Relaxed structures: C2/m Pt3Si(10-1) on Fm-3m Au(111)

2 cells of Pt3Si(10-1) on 12 of Au(111), with [101] along [10-1]; the film is strained by +3.5% and −3.7% in the plane and +0.2% along its normal. The learned potential PET-MAD placed the film on the substrate, for up to three pairs of terminations. DFT then relaxed up to 6 Å on each side of the interface, with the rest of the substrate held and the rest of the film rigid, and the same atoms of each slab alone.

The interface (60 Au, 60 Pt and 20 Si atoms), relaxed in r2SCAN+rVV10:
140
Lattice="-5.8147 0 0 0 -15.107 0 0 0 38.4" pbc="T T F"
Au -5.813 -13.431 7.184
Au -2.906 -13.431 7.184
Au -4.359 -10.913 7.184
Au -1.452 -10.913 7.184
Au -5.813 -8.396 7.184
Au -2.906 -8.396 7.184
Au -4.359 -5.878 7.184
Au -1.452 -5.878 7.184
Au -5.813 -3.36 7.184
Au -2.906 -3.36 7.184
Au -4.359 -0.842 7.184
Au -1.452 -0.842 7.184
Au -4.361 -12.593 9.612
Au -1.454 -12.593 9.612
Au -2.907 -10.075 9.612
Au 0 -10.075 9.612
Au -4.361 -7.558 9.612
Au -1.454 -7.558 9.612
Au -2.907 -5.04 9.612
Au 0 -5.04 9.612
Au -4.361 -2.522 9.612
Au -1.454 -2.522 9.612
Au -2.907 -0.004 9.612
Au 0 -0.004 9.612
Au -4.361 -14.268 11.983
Au -1.454 -14.268 11.983
Au -2.907 -11.75 11.983
Au 0 -11.75 11.983
Au -4.361 -9.232 11.983
Au -1.454 -9.232 11.983
Au -2.907 -6.714 11.983
Au 0 -6.714 11.983
Au -4.361 -4.196 11.983
Au -1.454 -4.196 11.983
Au -2.907 -1.679 11.983
Au 0 -1.679 11.983
Au -1.533 -0.892 14.25
Au -5.802 -13.379 14.29
Au -2.861 -8.385 14.284
Au -0.003 -8.426 14.346
Au -4.361 -5.844 14.325
Au -4.347 -0.848 14.34
Au -2.904 -13.469 14.404
Au -4.367 -10.924 14.408
Au -1.442 -10.926 14.378
Au -1.409 -5.88 14.397
Au -5.788 -3.37 14.418
Au -2.899 -3.38 14.394
Au -0.198 -0.001 16.408
Au -4.264 -7.567 16.547
Au -1.41 -12.577 16.741
Au -2.904 -9.996 16.655
Au -2.903 -5.12 16.724
Au -1.359 -2.504 16.728
Au -4.356 -12.772 16.791
Au -1.445 -7.572 16.836
Au -4.291 -2.287 16.785
Au -5.76 -10.034 16.921
Au -5.764 -5.086 16.928
Au -2.729 -15.051 17.68
Si -2.6 -11.322 18.609
Si -2.635 -3.573 18.572
Pt -5.321 -14.981 18.914
Pt -5.492 -7.421 18.897
Pt -4.302 -9.801 19.424
Pt -1.411 -9.437 19.368
Pt -1.421 -5.423 19.395
Pt -1.32 -13.047 19.5
Pt -4.3 -5.063 19.453
Pt -1.334 -1.84 19.471
Pt -4.299 -12.601 19.568
Pt -4.301 -2.261 19.561
Pt -3.061 -7.437 20.378
Pt -3.03 -14.988 20.5
Si -0.137 -11.15 20.537
Si -0.145 -3.701 20.538
Si -5.434 -14.988 21.198
Si -5.429 -7.436 21.171
Pt -2.526 -11.21 21.357
Pt -2.534 -3.661 21.361
Pt -1.314 -8.824 22.149
Pt -1.282 -13.594 22.201
Pt -4.186 -13.204 22.235
Pt -4.194 -9.216 22.181
Pt -1.315 -6.049 22.158
Pt -4.194 -5.66 22.191
Pt -4.193 -1.668 22.231
Pt -1.286 -1.283 22.186
Pt -0.071 -11.205 22.925
Pt -0.072 -3.667 22.925
Si -2.94 -14.993 23.307
Si -2.955 -7.44 23.301
Si -2.504 -11.212 23.727
Si -2.505 -3.661 23.727
Pt -5.406 -14.99 24.063
Pt -5.406 -7.437 24.063
Pt -1.242 -12.937 24.86
Pt -4.149 -12.597 24.859
Pt -4.15 -9.83 24.858
Pt -1.243 -9.488 24.862
Pt -1.242 -5.383 24.86
Pt -4.149 -5.043 24.859
Pt -4.15 -2.276 24.858
Pt -1.243 -1.935 24.862
Pt -2.897 -14.989 25.657
Pt -2.897 -7.436 25.657
Si -5.784 -11.213 26.012
Si -5.784 -3.659 26.012
Si -5.388 -14.989 26.404
Si -5.388 -7.435 26.404
Pt -2.427 -11.213 26.81
Pt -2.427 -3.659 26.81
Pt -4.136 -13.241 27.509
Pt -4.135 -9.182 27.506
Pt -4.136 -5.688 27.509
Pt -4.135 -1.628 27.506
Pt -1.2 -13.616 27.558
Pt -1.2 -8.81 27.56
Pt -1.2 -6.063 27.558
Pt -1.2 -1.256 27.56
Pt -5.777 -11.211 28.347
Pt -5.777 -3.658 28.347
Si -2.906 -14.99 28.594
Si -2.906 -7.437 28.594
Si -2.406 -11.216 29.181
Si -2.406 -3.663 29.181
Pt -5.294 -14.99 29.374
Pt -5.294 -7.437 29.374
Pt -4.048 -12.624 30.228
Pt -4.047 -9.805 30.224
Pt -4.048 -5.071 30.228
Pt -4.047 -2.252 30.224
Pt -1.156 -12.939 30.292
Pt -1.16 -9.488 30.292
Pt -1.156 -5.385 30.292
Pt -1.16 -1.935 30.292
Pt -2.792 -14.99 30.804
Pt -2.792 -7.437 30.804
Si -5.682 -11.211 31.187
Si -5.682 -3.658 31.187

The strained slab of C2/m Pt3Si(10-1) alone (60 Pt and 20 Si atoms), relaxed in r2SCAN+rVV10:
80
Lattice="-5.8147 0 0 0 -15.107 0 0 0 25.92" pbc="T T F"
Si -2.656 -11.208 6.663
Si -2.656 -3.654 6.663
Pt -5.528 -14.984 7.049
Pt -5.528 -7.431 7.049
Pt -1.402 -12.978 7.529
Pt -1.402 -9.437 7.529
Pt -1.402 -5.425 7.529
Pt -1.402 -1.884 7.529
Pt -4.322 -12.61 7.612
Pt -4.322 -9.806 7.611
Pt -4.322 -5.056 7.612
Pt -4.322 -2.252 7.611
Pt -3.059 -14.985 8.425
Pt -3.059 -7.431 8.425
Si -0.177 -11.208 8.603
Si -0.177 -3.654 8.603
Si -5.436 -14.985 9.273
Si -5.436 -7.431 9.273
Pt -2.567 -11.208 9.488
Pt -2.567 -3.654 9.488
Pt -1.324 -13.604 10.269
Pt -4.199 -13.233 10.313
Pt -4.198 -9.183 10.312
Pt -1.324 -8.812 10.27
Pt -1.324 -6.051 10.269
Pt -4.199 -5.68 10.313
Pt -4.198 -1.629 10.312
Pt -1.324 -1.258 10.27
Pt -0.095 -11.208 10.992
Pt -0.095 -3.654 10.992
Si -2.95 -14.985 11.417
Si -2.95 -7.431 11.417
Si -2.527 -11.209 11.836
Si -2.527 -3.655 11.836
Pt -5.431 -14.986 12.162
Pt -5.431 -7.433 12.162
Pt -1.267 -12.932 12.96
Pt -4.175 -12.592 12.959
Pt -4.175 -9.826 12.957
Pt -1.268 -9.484 12.961
Pt -1.267 -5.379 12.96
Pt -4.175 -5.039 12.959
Pt -4.175 -2.272 12.957
Pt -1.268 -1.931 12.961
Pt -2.922 -14.985 13.757
Pt -2.922 -7.431 13.757
Si -5.809 -11.209 14.111
Si -5.809 -3.655 14.111
Si -5.414 -14.985 14.503
Si -5.414 -7.431 14.503
Pt -2.452 -11.209 14.91
Pt -2.452 -3.655 14.91
Pt -4.162 -13.237 15.609
Pt -4.16 -9.178 15.605
Pt -4.162 -5.684 15.609
Pt -4.16 -1.624 15.605
Pt -1.225 -13.612 15.657
Pt -1.226 -8.806 15.659
Pt -1.225 -6.059 15.657
Pt -1.226 -1.252 15.659
Pt -5.803 -11.207 16.446
Pt -5.803 -3.654 16.446
Si -2.932 -14.986 16.693
Si -2.932 -7.433 16.693
Si -2.432 -11.212 17.281
Si -2.432 -3.659 17.281
Pt -5.32 -14.986 17.473
Pt -5.32 -7.432 17.473
Pt -4.073 -12.62 18.327
Pt -4.072 -9.801 18.323
Pt -4.073 -5.066 18.327
Pt -4.072 -2.247 18.323
Pt -1.182 -12.935 18.392
Pt -1.185 -9.484 18.391
Pt -1.182 -5.381 18.392
Pt -1.185 -1.931 18.391
Pt -2.817 -14.986 18.904
Pt -2.817 -7.433 18.904
Si -5.707 -11.207 19.287
Si -5.707 -3.654 19.287
